Relaxed surfaces of GaZnNi2 (Fm-3m)

Miller indices refer to the conventional cell with roughly a = 5.7 Å. A slab's termination, or an adsorbate's site, needn't be the most stable one. Unless it was free, the lattice is the bulk crystal's, which may come from another functional.

A (110) slab (4 Ga, 8 Ni and 4 Zn atoms), relaxed in RPBE:
16
Lattice="4.1466 0 0 0 5.8641 0 0 0 20.1999" pbc="T T F"
Ga 0 0 6.841
Zn 0 2.932 6.827
Ni 2.073 1.409 7.117
Ni 2.073 4.455 7.117
Zn 2.073 0 9.123
Ni 0 1.455 9.062
Ga 2.073 2.932 9.051
Ni 0 4.409 9.062
Ga 0 0 11.149
Ni 2.073 1.477 11.138
Zn 0 2.932 11.076
Ni 2.073 4.387 11.138
Ni 0 1.523 13.082
Ni 0 4.341 13.082
Zn 2.073 0 13.373
Ga 2.073 2.932 13.358

A (110) slab with H added as an adsorbate (8 Ga, 1 H, 16 Ni and 8 Zn atoms), relaxed in RPBE with the first 16 atoms held:
33
Lattice="4.1466 5.8641 0 -4.1466 5.8641 0 0 0 20.1999" pbc="T T F"
Ga 0 0 5.591
Zn 0 2.932 5.577
Ga 0 5.864 5.591
Zn 0 8.796 5.577
Ni -2.073 4.455 5.867
Ni 2.073 4.455 5.867
Ni -2.073 7.273 5.867
Ni 2.073 7.273 5.867
Ni 0 1.455 7.812
Ga -2.073 2.932 7.801
Ga 2.073 2.932 7.801
Ni 0 4.409 7.812
Ni 0 7.319 7.812
Ni 0 10.273 7.812
Zn -2.073 5.864 7.873
Zn 2.073 5.864 7.873
Zn -0.004 2.968 9.842
Ga -0.004 5.864 9.848
Zn -0.004 8.76 9.842
Ni -2.091 4.395 9.886
Ni 2.083 4.395 9.885
Ga 4.142 5.864 9.909
Ni -2.091 7.333 9.886
Ni 2.083 7.333 9.885
Ni -0.012 1.582 11.83
Ni -0.012 10.147 11.83
Ni -0.013 4.461 11.876
Ni -0.013 7.268 11.876
Ga 2.062 2.932 12.079
Zn -2.178 5.864 12.108
Zn 2.155 5.864 12.111
Ga 2.062 8.796 12.079
H 0.042 5.864 12.807

A (110) slab with CH3 added as an adsorbate (1 C, 8 Ga, 3 H, 16 Ni and 8 Zn atoms), relaxed in RPBE with the first 16 atoms held:
36
Lattice="4.1466 5.8641 0 -4.1466 5.8641 0 0 0 20.1999" pbc="T T F"
Ga 0 0 5.591
Zn 0 2.932 5.577
Ga 0 5.864 5.591
Zn 0 8.796 5.577
Ni -2.073 4.455 5.867
Ni 2.073 4.455 5.867
Ni -2.073 7.273 5.867
Ni 2.073 7.273 5.867
Ni 0 1.455 7.812
Ga -2.073 2.932 7.801
Ga 2.073 2.932 7.801
Ni 0 4.409 7.812
Ni 0 7.319 7.812
Ni 0 10.273 7.812
Zn -2.073 5.864 7.873
Zn 2.073 5.864 7.873
Zn -0.001 8.789 9.808
Zn -0.003 2.967 9.876
Ni -2.073 4.386 9.88
Ni 2.069 4.386 9.877
Ga -0.002 5.84 9.917
Ga 4.145 5.865 9.877
Ni -2.078 7.34 9.88
Ni 2.072 7.336 9.882
Ni -0.003 1.491 11.818
Ni -0.001 7.383 11.808
Ni -0.001 10.194 11.804
Ga -2.06 8.791 12.038
Ga 2.059 8.789 12.041
Ni -0.003 4.4 12.076
Zn -2.117 5.862 12.063
Zn 2.116 5.855 12.067
C -0.043 4.673 14.086
H 0.618 5.479 14.428
H 0.29 3.723 14.522
H -1.056 4.889 14.452

A (110) slab with CH3 added as an adsorbate (1 C, 8 Ga, 3 H, 16 Ni and 8 Zn atoms), relaxed in RPBE with the first 16 atoms held:
36
Lattice="4.1466 5.8641 0 -4.1466 5.8641 0 0 0 20.1999" pbc="T T F"
Ga 0 0 5.591
Zn 0 2.932 5.577
Ga 0 5.864 5.591
Zn 0 8.796 5.577
Ni -2.073 4.455 5.867
Ni 2.073 4.455 5.867
Ni -2.073 7.273 5.867
Ni 2.073 7.273 5.867
Ni 0 1.455 7.812
Ga -2.073 2.932 7.801
Ga 2.073 2.932 7.801
Ni 0 4.409 7.812
Ni 0 7.319 7.812
Ni 0 10.273 7.812
Zn -2.073 5.864 7.873
Zn 2.073 5.864 7.873
Zn 0.02 2.859 9.858
Ni -2.03 4.395 9.883
Ni 2.068 4.389 9.872
Ga -4.129 5.864 9.869
Ga 0.029 5.864 9.893
Ni -2.03 7.334 9.883
Ni 2.068 7.339 9.872
Zn 0.02 8.869 9.858
Ni 0.094 4.264 11.81
Ni 0.094 7.464 11.81
Ni 0.111 1.336 11.948
Ni 0.111 10.392 11.948
Ga -1.983 2.937 12.03
Zn -1.83 5.864 12.035
Zn 2.04 5.864 12.041
Ga -1.983 8.791 12.03
C 3.83 5.864 13.679
H 0.23 0.885 14.061
H 0.23 10.844 14.061
H 2.854 5.864 14.193
